Relaxed point defects in AgYTe2 (P-421m)

Each is one defect in a periodic cell, named by the atoms that it adds and removes. Nearby atoms may have rearranged, and its site needn't be the most stable one. Unless it was free, the lattice is the bulk crystal's, which may come from another functional.

One interstitial Ag atom (Ag13Te24Y12, charge +1), relaxed in r2SCAN+rVV10:
49
Lattice="7.1125 7.1125 0 -7.1125 7.1125 0 0 0 13.9015" pbc="T T T"
Ag 7.099 7.116 0.052
Ag -3.544 10.664 0.072
Y 0.015 3.6 0.922
Y -0.019 10.679 0.925
Te -2.243 5.616 1.231
Te 2.131 8.548 1.262
Te 4.978 5.677 1.368
Te -5.007 8.576 1.363
Ag -0.088 7.063 2.312
Te -1.45 2.126 3.263
Te 1.438 12.116 3.282
Te 1.481 4.937 3.378
Te -1.453 9.293 3.366
Y -3.541 7.103 3.699
Y 3.537 7.157 3.72
Ag -3.549 3.571 4.563
Ag 7.065 7.106 4.595
Ag -3.544 10.635 4.838
Ag 0.094 7.002 5.067
Y -0.066 3.499 5.603
Y 0.036 10.737 5.6
Te -2.168 5.642 6
Te 4.982 5.692 5.973
Te -5.036 8.52 5.955
Te 2.164 8.623 6.007
Te 1.425 5.005 7.912
Te -1.426 9.234 7.92
Te 1.471 12.142 7.941
Te -1.457 2.087 7.957
Y 3.536 7.109 8.373
Y -3.562 7.161 8.358
Ag -3.562 10.661 9.226
Ag -0.017 7.101 9.281
Ag 3.559 10.658 9.294
Ag -0.013 14.198 9.269
Y -0.035 3.593 10.168
Y 0.018 10.685 10.162
Te 4.995 5.646 10.587
Te -2.154 5.691 10.614
Te -5.041 8.59 10.577
Te 2.105 8.557 10.623
Te 1.493 4.951 12.532
Te -1.479 9.288 12.534
Te -1.403 2.108 12.569
Te 1.402 12.145 12.564
Y 3.617 7.081 12.939
Y -3.636 7.202 12.927
Ag -0.059 7.073 13.442
Ag 3.491 10.587 13.663

One interstitial Y atom (Ag12Te24Y13, charge +3), relaxed in r2SCAN+rVV10:
49
Lattice="7.1125 7.1125 0 -7.1125 7.1125 0 0 0 13.9015" pbc="T T T"
Ag 7.097 7.104 -0.001
Ag 3.532 3.557 0.385
Y -0.227 3.271 1.059
Y 0.172 10.968 1.053
Y -0.013 7.096 1.211
Te -2.442 5.416 1.378
Te 4.988 5.734 1.4
Te -5.04 8.5 1.412
Te 2.376 8.807 1.384
Te 1.293 5.056 3.254
Te -1.331 9.159 3.254
Te -1.483 2.072 3.518
Te 1.456 12.13 3.509
Y -3.553 7.107 3.807
Y 3.5 7.114 3.8
Ag -0.018 7.105 4.728
Ag -3.507 10.6 4.709
Ag 3.543 10.659 4.845
Ag -0.014 14.204 4.758
Y -0.054 3.586 5.675
Y 0.029 10.644 5.679
Te 4.961 5.591 5.959
Te -5.012 8.62 5.975
Te -2.141 5.704 6.084
Te 2.098 8.516 6.086
Te 1.482 4.993 7.946
Te -1.521 9.226 7.941
Te -1.377 2.09 8.06
Te 1.357 12.102 8.08
Y 3.65 7.035 8.36
Y -3.68 7.171 8.381
Ag 0.006 7.128 9.026
Ag -3.472 3.671 9.082
Ag 3.536 3.552 9.329
Ag -0.012 14.208 9.423
Y 0.058 3.683 10.253
Y -0.123 10.522 10.27
Te 2.199 8.591 10.545
Te -2.138 5.735 10.609
Te 4.939 5.57 10.716
Te -4.989 8.651 10.714
Ag 0.118 7.179 11.797
Te -1.402 2.067 12.473
Te 1.37 12.143 12.467
Te 1.331 5.03 12.984
Y -3.644 7.117 12.975
Y 3.572 7.121 12.957
Te -1.356 9.164 13.003
Ag 3.539 10.659 13.499

Te in place of one Ag atom (Ag11Te25Y12, charge +3), relaxed in r2SCAN+rVV10:
48
Lattice="7.1125 7.1125 0 -7.1125 7.1125 0 0 0 13.9015" pbc="T T T"
Ag -0.016 7.124 0.008
Ag 3.582 10.638 0.309
Y 0.017 3.73 1.002
Y -0.012 10.517 1.009
Te 4.924 5.589 1.25
Te -4.927 8.645 1.269
Te -2.128 5.76 1.397
Te 2.108 8.463 1.394
Te -1.416 2.116 3.244
Te 1.509 5.028 3.319
Te -1.519 9.194 3.308
Te 1.389 12.134 3.257
Y -3.615 7.089 3.812
Y 3.615 7.131 3.79
Ag 3.545 10.674 4.614
Ag 0.012 0.023 4.659
Ag 3.557 3.56 4.67
Ag -0.012 7.111 4.691
Y 0.007 3.568 5.545
Y -0.013 10.657 5.548
Te -2.122 5.647 5.979
Te 5.023 5.667 6.009
Te -5.011 8.583 6.016
Te 2.109 8.568 5.966
Te -1.443 2.087 7.883
Te 1.448 5.011 7.947
Te -1.46 9.21 7.933
Te 1.444 12.138 7.88
Y 3.552 7.122 8.347
Y -3.558 7.104 8.355
Ag -3.552 3.565 9.16
Ag 0.018 7.125 9.259
Ag 7.103 7.103 9.258
Ag -3.561 10.662 9.267
Y 0.012 3.494 10.103
Y -0.022 10.731 10.1
Te -2.09 5.602 10.583
Te 2.1 8.644 10.583
Te 5.003 5.71 10.651
Te -5.022 8.508 10.662
Te 1.369 5.013 12.508
Te -1.382 9.251 12.522
Te -1.547 2.247 12.639
Te 1.595 11.941 12.639
Y -3.398 7.085 12.888
Y 3.409 7.152 12.891
Ag 3.532 3.561 13.64
Te -7.061 7.084 13.777

Te in place of one Ag atom (Ag11Te25Y12, charge +1), relaxed in r2SCAN+rVV10:
48
Lattice="7.1125 7.1125 0 -7.1125 7.1125 0 0 0 13.9015" pbc="T T T"
Ag 3.714 10.467 0.345
Y -0.025 10.847 0.936
Y -0.047 3.732 0.981
Te -2.206 5.775 1.292
Te 4.706 5.513 1.361
Te 1.956 8.528 1.425
Te -4.95 8.69 1.452
Te -1.453 2.078 3.245
Te -1.462 9.243 3.261
Te 1.454 12.161 3.306
Te 1.358 5.001 3.387
Y 3.523 7.095 3.711
Y -3.49 7.095 3.81
Ag 7.075 7.113 4.648
Ag -3.572 10.643 4.605
Ag 3.556 10.627 4.62
Ag -0.076 7.179 4.682
Y -0.015 10.683 5.539
Y -0.045 3.492 5.567
Te -2.114 5.619 6.014
Te 4.966 5.657 5.967
Te -5.013 8.549 5.969
Te 2.089 8.556 5.978
Te -1.475 2.074 7.931
Te 1.432 4.986 7.922
Te -1.441 9.24 7.913
Te 1.436 12.129 7.912
Y -3.558 7.124 8.307
Y 3.536 7.09 8.359
Ag -3.565 3.566 9.243
Ag 3.628 3.665 9.233
Ag 0.019 7.12 9.213
Ag -0.01 14.204 9.277
Y -0.029 10.707 10.136
Y -0.047 3.554 10.153
Te -4.978 8.627 10.482
Te -2.098 5.698 10.556
Te 2.093 8.576 10.607
Te 5.024 5.727 10.702
Te 1.391 4.989 12.514
Te -1.465 2.135 12.65
Te -1.375 9.288 12.56
Te 1.835 11.761 12.552
Y -3.528 7.235 12.795
Y 3.427 7.139 13.058
Te -6.556 7.058 13.621
Ag -3.6 10.584 13.778
Ag -0.049 7.084 13.864

Y in place of one Ag atom (Ag11Te24Y13, charge +2), loosely relaxed in r2SCAN+rVV10:
48
Lattice="7.1125 7.1125 0 -7.1125 7.1125 0 0 0 13.9015" pbc="T T T"
Y 0.131 3.822 0.915
Y -0.136 10.441 0.916
Y -0.003 14.204 1.045
Te 4.688 5.418 1.284
Te -2.135 5.705 1.329
Te 2.121 8.543 1.327
Te -4.712 8.822 1.292
Te -1.332 2.033 3.142
Te 1.336 12.203 3.148
Te 1.446 5.006 3.384
Te -1.436 9.213 3.387
Y -3.565 7.143 3.711
Y 3.563 7.088 3.698
Ag -0.004 0.007 4.605
Ag -3.505 3.515 4.655
Ag -0.004 7.099 4.658
Ag -3.554 10.662 4.701
Y 0.021 3.536 5.589
Y -0.014 10.705 5.587
Te -2.149 5.621 5.906
Te 2.133 8.602 5.892
Te 4.994 5.698 5.97
Te -5.001 8.528 5.978
Te -1.467 2.08 7.88
Te 1.465 12.163 7.877
Te 1.413 4.983 7.961
Te -1.389 9.23 7.96
Y -3.508 7.109 8.334
Y 3.505 7.133 8.324
Ag -0.037 7.07 9.249
Ag 3.539 10.66 9.194
Ag -0.009 0.014 9.261
Ag -3.537 10.662 9.254
Y -0.057 3.441 10.166
Y 0.057 10.807 10.167
Te -2.156 5.565 10.601
Te 4.982 5.71 10.577
Te -4.986 8.524 10.578
Te 2.119 8.642 10.59
Te 1.375 5.074 12.395
Te -1.375 9.164 12.396
Te -1.254 1.973 12.817
Te 1.296 12.255 12.808
Y -3.492 7.089 12.886
Y 3.493 7.168 12.882
Ag 3.551 3.555 13.387
Ag -3.538 3.559 13.89
Ag -0.005 7.124 13.89

One Ag vacancy (Ag11Te24Y12, charge -1), relaxed in r2SCAN+rVV10:
47
Lattice="7.1125 7.1125 0 -7.1125 7.1125 0 0 0 13.9015" pbc="T T T"
Ag -0.001 7.106 0.005
Ag -3.543 10.654 0.078
Y 0.017 3.556 0.902
Y -0.007 10.694 0.902
Te -2.109 5.665 1.344
Te 4.997 5.661 1.289
Te -5.006 8.561 1.289
Te 2.102 8.566 1.347
Te -1.425 2.104 3.286
Te 1.419 4.994 3.324
Te -1.398 9.238 3.322
Te 1.448 12.13 3.287
Y 3.583 7.073 3.651
Y -3.569 7.172 3.65
Ag -0.009 7.104 4.644
Ag 7.1 7.103 4.621
Ag -3.548 10.662 4.619
Ag 3.562 10.659 4.603
Y -0.031 3.572 5.564
Y 0.039 10.68 5.563
Te 2.139 8.543 5.948
Te -5.011 8.569 5.95
Te -2.153 5.683 5.952
Te 5 5.656 5.962
Te -1.438 2.102 7.938
Te 1.434 4.978 7.947
Te -1.408 9.246 7.946
Te 1.456 12.132 7.94
Y 3.556 7.092 8.334
Y -3.558 7.165 8.332
Ag -0.007 7.097 9.268
Ag -3.542 10.662 9.274
Ag 3.56 10.656 9.263
Ag 0 14.221 9.292
Y -0.049 3.553 10.245
Y 0.051 10.698 10.242
Te -2.143 5.697 10.573
Te 5.002 5.67 10.611
Te 2.123 8.526 10.574
Te -5.008 8.569 10.612
Te -1.428 2.11 12.606
Te 1.448 5.018 12.553
Te -1.429 9.21 12.553
Te 1.447 12.119 12.608
Y -3.572 7.112 12.998
Y 3.576 7.136 12.999
Ag 3.559 10.658 13.801

One Y vacancy (Ag12Te24Y11, charge -3), loosely relaxed in r2SCAN+rVV10:
47
Lattice="7.1125 7.1125 0 -7.1125 7.1125 0 0 0 13.9015" pbc="T T T"
Ag -0.055 0.068 0.011
Ag 0.043 7.046 -0.001
Y -0.002 10.681 0.933
Te -2.036 5.575 1.296
Te -5.085 8.653 1.309
Te 4.994 5.662 1.351
Te 2.098 8.568 1.352
Te -1.438 2.11 3.239
Te 1.445 5.013 3.248
Te -1.408 9.247 3.345
Te 1.422 12.101 3.343
Y -3.546 7.115 3.463
Y 3.558 7.121 3.747
Ag 3.501 3.598 4.595
Ag 0.057 7.055 4.624
Ag 7.025 7.157 4.624
Ag 3.609 10.601 4.601
Y -0.003 3.56 5.454
Y 0.005 10.686 5.588
Te -2.144 5.686 5.904
Te -4.983 8.533 5.895
Te 4.994 5.65 6.023
Te 2.101 8.574 6.019
Te -1.416 2.122 7.93
Te 1.434 4.977 7.926
Te -1.419 9.222 7.954
Te 1.442 12.119 7.962
Y -3.555 7.128 8.303
Y 3.549 7.123 8.35
Ag -3.514 3.55 9.282
Ag 3.543 3.543 9.27
Ag 0.016 7.072 9.295
Ag 7.095 7.126 9.307
Y -0.003 10.684 10.239
Y 0 3.565 10.304
Te -2.149 5.703 10.6
Te 4.986 5.657 10.583
Te -4.971 8.531 10.598
Te 2.105 8.58 10.581
Te -1.472 2.075 12.499
Te 1.475 5.039 12.502
Te -1.431 9.227 12.59
Te 1.437 12.123 12.593
Y 3.551 7.125 12.985
Y -3.559 7.126 13.147
Ag 3.493 3.603 13.89
Ag 3.613 10.609 13.883

Ag in place of one Y atom (Ag13Te24Y11, charge -2), relaxed in r2SCAN+rVV10:
48
Lattice="7.1125 7.1125 0 -7.1125 7.1125 0 0 0 13.9015" pbc="T T T"
Ag 7.079 7.117 0.003
Ag -0.018 3.53 0.881
Y -0.003 10.683 0.914
Te -2.084 5.623 1.299
Te -5.033 8.613 1.304
Te 4.989 5.67 1.352
Te 2.101 8.566 1.354
Te -1.445 2.109 3.273
Te 1.439 5.013 3.279
Te -1.416 9.24 3.32
Te 1.426 12.109 3.317
Y -3.55 7.118 3.554
Y 3.552 7.119 3.74
Ag 3.515 3.579 4.593
Ag 0.031 7.073 4.624
Ag 7.048 7.139 4.619
Ag 3.585 10.626 4.602
Y -0.009 3.565 5.502
Y -0.001 10.686 5.567
Te -2.142 5.682 5.927
Te -4.993 8.544 5.918
Te 4.99 5.657 6.008
Te 2.099 8.574 6.004
Te 1.428 4.983 7.945
Te -1.426 9.227 7.94
Te 1.442 12.119 7.946
Te -1.419 2.123 7.95
Y -3.56 7.132 8.316
Y 3.547 7.123 8.345
Ag -3.531 3.558 9.282
Ag 0.006 7.092 9.289
Ag 7.104 7.115 9.303
Ag -3.561 10.662 9.271
Y -0.003 10.688 10.211
Y -0.005 3.569 10.293
Te -2.143 5.698 10.602
Te 4.981 5.67 10.592
Te -4.985 8.547 10.603
Te 2.11 8.575 10.59
Te -1.466 2.085 12.549
Te 1.467 5.027 12.553
Te -1.426 9.226 12.561
Te 1.44 12.129 12.567
Y 3.548 7.124 12.99
Y -3.554 7.126 13.082
Ag 3.57 3.589 13.877
Ag 0.026 7.107 13.898
Ag 3.546 10.631 13.878
